Relaxed surfaces of BeP2 (C2/c)

Miller indices refer to the conventional cell with roughly a = 10.0 Å, b = 10.0 Å, c = 7.9 Å, beta = 108.5°. A slab's termination, or an adsorbate's site, needn't be the most stable one. Unless it was free, the lattice is the bulk crystal's, which may come from another functional.

A (11-1) slab (16 Be and 32 P atoms), relaxed in r2SCAN:
48
Lattice="7.0996 0 0 -1.7703 9.2144 0 0 0 23.1278" pbc="T T F"
P -0.929 5.696 6.654
P 2.699 5.664 6.653
P 4.423 8.746 6.672
Be 0.871 2.627 7.34
Be 4.446 2.638 7.343
Be 0.89 8.664 7.26
P 0.893 6.611 7.482
Be 4.427 6.734 7.506
P 0.844 0.518 7.568
P 4.467 0.533 7.595
P 2.65 3.685 7.574
P 6.218 3.715 7.554
Be 0.893 6.631 9.641
P 4.429 6.66 9.655
P 0.867 0.494 9.791
P 4.456 0.531 9.824
P 2.693 3.557 9.815
P 6.185 3.57 9.803
Be 2.635 1.475 10.46
Be 6.239 1.499 10.489
P 0.891 4.647 10.48
Be 4.437 4.692 10.494
P -0.863 7.622 10.473
P 2.636 7.648 10.494
P 2.693 1.567 12.634
Be 0.893 4.523 12.634
P 4.439 4.567 12.648
Be -0.909 7.716 12.639
P 6.192 1.592 12.655
Be 2.695 7.74 12.668
P -0.856 5.644 13.325
P 2.636 5.657 13.312
P 0.873 8.684 13.304
P 4.462 8.721 13.337
P 0.9 2.554 13.473
Be 4.436 2.583 13.487
P 0.862 8.681 15.532
Be 0.902 2.481 15.622
P 4.436 2.603 15.646
P -0.889 5.499 15.574
P 2.679 5.53 15.553
P 4.485 8.697 15.56
Be 0.883 6.576 15.785
Be 4.458 6.587 15.788
Be 4.439 0.551 15.868
P 0.906 0.469 16.455
P 6.258 3.519 16.474
P 2.63 3.55 16.475

A (111) slab (24 Be and 48 P atoms), relaxed in r2SCAN:
72
Lattice="7.0996 0 0 -1.7711 11.6271 0 0 0 27.2471" pbc="T T F"
P 2.644 9.015 7.071
P 0.942 7.747 7.733
P 4.369 7.767 7.697
Be -0.892 8.877 7.694
Be 4.408 5.569 7.85
P 2.655 2.285 7.9
P 6.218 2.317 7.901
Be 0.914 5.543 7.864
P 2.679 4.468 8.301
P 6.194 4.523 8.312
Be 2.664 10.73 8.781
P -0.879 10.774 8.821
P 4.44 1.425 8.924
Be 0.889 1.484 8.945
P 0.89 8.002 9.931
P 4.448 8.025 9.892
P 0.918 10.192 10.012
P 4.415 10.206 9.994
P 2.637 5.064 10.467
P 6.244 5.058 10.481
Be -0.905 7.203 10.732
Be 2.693 7.224 10.744
Be 4.436 2.002 11.027
P 0.896 1.981 11.087
P 4.437 4.138 11.343
Be 0.894 4.106 11.375
P 2.697 1.181 12.105
P 6.182 1.198 12.083
Be 0.862 10.649 12.13
Be 4.468 10.668 12.106
P -0.855 7.673 12.838
P 2.636 7.687 12.838
P -0.903 9.866 13.041
P 2.684 9.888 13.006
P 0.893 4.744 13.425
Be 4.436 4.757 13.398
Be 0.893 6.87 13.849
P 4.436 6.883 13.822
P 2.644 1.739 14.241
P 6.231 1.761 14.206
P 2.692 3.94 14.409
P 6.184 3.954 14.409
Be 0.861 0.959 15.141
Be 4.467 0.978 15.117
P 2.631 10.446 15.142
P -0.853 10.429 15.165
P 0.892 7.49 15.904
Be 4.435 7.521 15.872
Be 0.893 9.625 16.22
P 4.433 9.647 16.16
Be 2.635 4.403 16.504
Be 6.233 4.424 16.515
P -0.915 6.569 16.766
P 2.691 6.563 16.78
P 4.41 1.435 17.235
P 0.913 1.421 17.254
P 4.439 3.625 17.316
P 0.88 3.602 17.355
Be 4.439 10.143 18.302
P 0.889 10.202 18.323
P 6.208 0.853 18.426
Be 2.665 0.897 18.466
P -0.865 7.104 18.935
P 2.649 7.159 18.946
P -0.89 9.31 19.346
P 2.674 9.342 19.347
Be 0.921 6.058 19.397
Be 4.414 6.084 19.383
P 0.96 3.86 19.55
P 4.386 3.88 19.514
Be 6.22 2.75 19.553
P 2.685 2.612 20.176

A (110) slab (16 Be and 32 P atoms), relaxed in r2SCAN:
48
Lattice="7.0996 0 0 -1.7707 7.7229 0 0 0 26.6627" pbc="T T F"
P -0.947 5.039 6.663
P 2.722 5.061 6.674
P 4.429 3.715 7.034
Be 0.891 4.168 7.316
P -0.902 6.606 8.2
P 2.68 6.616 8.229
Be 0.883 7.667 8.399
Be 4.445 7.696 8.417
P 0.895 3.004 9.082
Be 4.434 3.135 9.068
P 2.719 1.81 9.427
P 6.159 1.838 9.43
P -0.857 5.903 10.336
P 2.633 5.907 10.353
Be 0.892 4.599 10.557
P 4.437 4.653 10.569
P 2.646 0.993 11.484
P 6.227 1.034 11.484
Be -0.908 7.57 11.737
Be 2.69 7.591 11.737
P 0.895 3.881 12.577
Be 4.436 3.932 12.578
P 2.697 2.653 12.937
P 6.183 2.679 12.945
P -0.854 6.672 13.717
P 2.632 6.697 13.725
Be 0.893 5.419 14.085
P 4.433 5.47 14.086
Be 2.638 1.76 14.926
Be 6.237 1.781 14.925
P 0.873 0.594 15.179
P 4.453 0.635 15.178
P 0.892 4.698 16.094
Be 4.437 4.752 16.106
P 2.695 3.444 16.31
P 6.185 3.448 16.327
P -0.831 7.513 17.232
P 2.61 7.541 17.235
Be 0.894 6.215 17.595
P 4.434 6.346 17.581
Be 0.883 1.655 18.246
Be 4.446 1.683 18.264
P 2.649 2.734 18.434
P 6.231 2.745 18.462
Be 4.437 5.182 19.347
P 0.899 5.635 19.629
P -0.825 4.312 20
P 2.606 4.29 19.989

A (10-1) slab (24 Be and 48 P atoms), relaxed in r2SCAN:
72
Lattice="10.0401 0 0 0 10.6446 0 0 0 24.373" pbc="T T F"
P 8.215 0.871 6.731
P 6.845 6.193 6.731
P 8.304 4.549 6.765
P 6.756 9.871 6.765
Be 7.289 2.741 7.197
Be 7.771 8.063 7.197
P 9.459 0.827 8.539
P 4.243 4.417 8.498
P 5.602 6.149 8.539
P 0.777 9.74 8.498
P 5.655 2.752 8.56
P 9.405 8.075 8.56
P 9.4 4.456 8.667
P 5.66 9.778 8.667
Be 0.37 2.606 8.945
Be 4.65 7.928 8.945
Be 4.672 0.969 9.022
Be 0.348 6.291 9.022
Be 8.25 0.865 10.325
Be 6.811 6.187 10.325
P 3.098 0.865 10.414
P 6.917 2.607 10.428
P 1.894 2.712 10.409
Be 3.188 4.456 10.39
P 1.923 6.187 10.414
P 8.143 7.929 10.428
P 3.126 8.034 10.409
Be 1.832 9.778 10.39
P 8.094 4.471 10.464
P 6.966 9.793 10.464
P 4.383 4.432 12.137
P 0.637 9.754 12.137
P 4.439 0.884 12.187
P 9.38 0.884 12.187
P 0.637 2.658 12.236
Be 5.65 2.709 12.204
Be 9.41 4.381 12.169
P 0.581 6.206 12.187
P 5.68 6.206 12.187
P 4.383 7.98 12.236
Be 9.41 8.031 12.204
Be 5.65 9.704 12.169
P 6.966 2.619 13.909
P 8.143 4.483 13.945
P 8.094 7.942 13.909
P 6.917 9.806 13.945
P 3.098 0.903 13.959
Be 8.25 0.903 14.048
Be 1.832 2.634 13.983
P 3.126 4.378 13.964
P 1.923 6.225 13.959
Be 6.811 6.225 14.048
Be 3.188 7.956 13.983
P 1.894 9.7 13.964
Be 4.672 0.799 15.351
Be 4.65 4.485 15.428
Be 0.348 6.121 15.351
Be 0.37 9.807 15.428
P 5.66 2.634 15.706
P 9.4 7.956 15.706
P 9.459 0.941 15.834
P 9.405 4.338 15.813
P 5.602 6.263 15.834
P 5.655 9.66 15.813
P 0.777 2.673 15.875
P 4.243 7.995 15.875
Be 7.771 4.35 17.176
Be 7.289 9.672 17.176
P 8.215 0.897 17.642
P 6.756 2.541 17.608
P 6.845 6.219 17.642
P 8.304 7.864 17.608
